Relaxed structures: TiMo6

In TiMo6, a fraction x of the Ti atoms was replaced by Al. Every composition used one cell of 14 atoms with 2 of these sites, and the atoms and the lattice relaxed.

TiMo6 (C2/m), relaxed in r2SCAN (VASP):
{"group": "C2/m", "cell": {"a": 7.716, "b": 4.454, "c": 6.879, "beta": 111.95}, "sites": [["Mo", "4i", 0.073, 0.5, 0.7195], ["Mo", "4i", 0.1446, 0, 0.4337], ["Mo", "4i", 0.2154, 0.5, 0.1468], ["Ti", "2a", 0, 0, 0]]}

TiMo6 (C2/m), relaxed in PBEsol (VASP):
{"group": "C2/m", "cell": {"a": 7.665, "b": 4.42, "c": 6.816, "beta": 111.97}, "sites": [["Mo", "4i", 0.0728, 0.5, 0.7188], ["Mo", "4i", 0.1443, 0, 0.4328], ["Mo", "4i", 0.2151, 0.5, 0.1459], ["Ti", "2a", 0, 0, 0]]}

TiAlMo12 (P2/m), relaxed in PBEsol (VASP):
{"group": "P2/m", "cell": {"a": 6.829, "b": 4.409, "c": 7.638, "beta": 111.91}, "sites": [["Al", "1a", 0, 0, 0], ["Mo", "2m", 0.1468, 0, 0.7136], ["Mo", "2m", 0.2809, 0, 0.425], ["Mo", "2m", 0.4378, 0, 0.1455], ["Mo", "2n", 0.1504, 0.5, 0.2189], ["Mo", "2n", 0.2753, 0.5, 0.9274], ["Mo", "2n", 0.4329, 0.5, 0.6446], ["Ti", "1f", 0, 0.5, 0.5]]}

AlMo6 (C2/m), relaxed in r2SCAN (VASP):
{"group": "C2/m", "cell": {"a": 7.688, "b": 4.439, "c": 6.865, "beta": 111.94}, "sites": [["Al", "2a", 0, 0, 0], ["Mo", "4i", 0.0754, 0.5, 0.726], ["Mo", "4i", 0.1462, 0, 0.4382], ["Mo", "4i", 0.2168, 0.5, 0.1504]]}

AlMo6 (C2/m), relaxed in PBEsol (VASP):
{"group": "C2/m", "cell": {"a": 7.635, "b": 4.409, "c": 6.816, "beta": 111.94}, "sites": [["Al", "2a", 0, 0, 0], ["Mo", "4i", 0.075, 0.5, 0.7249], ["Mo", "4i", 0.1459, 0, 0.4374], ["Mo", "4i", 0.2167, 0.5, 0.1501]]}
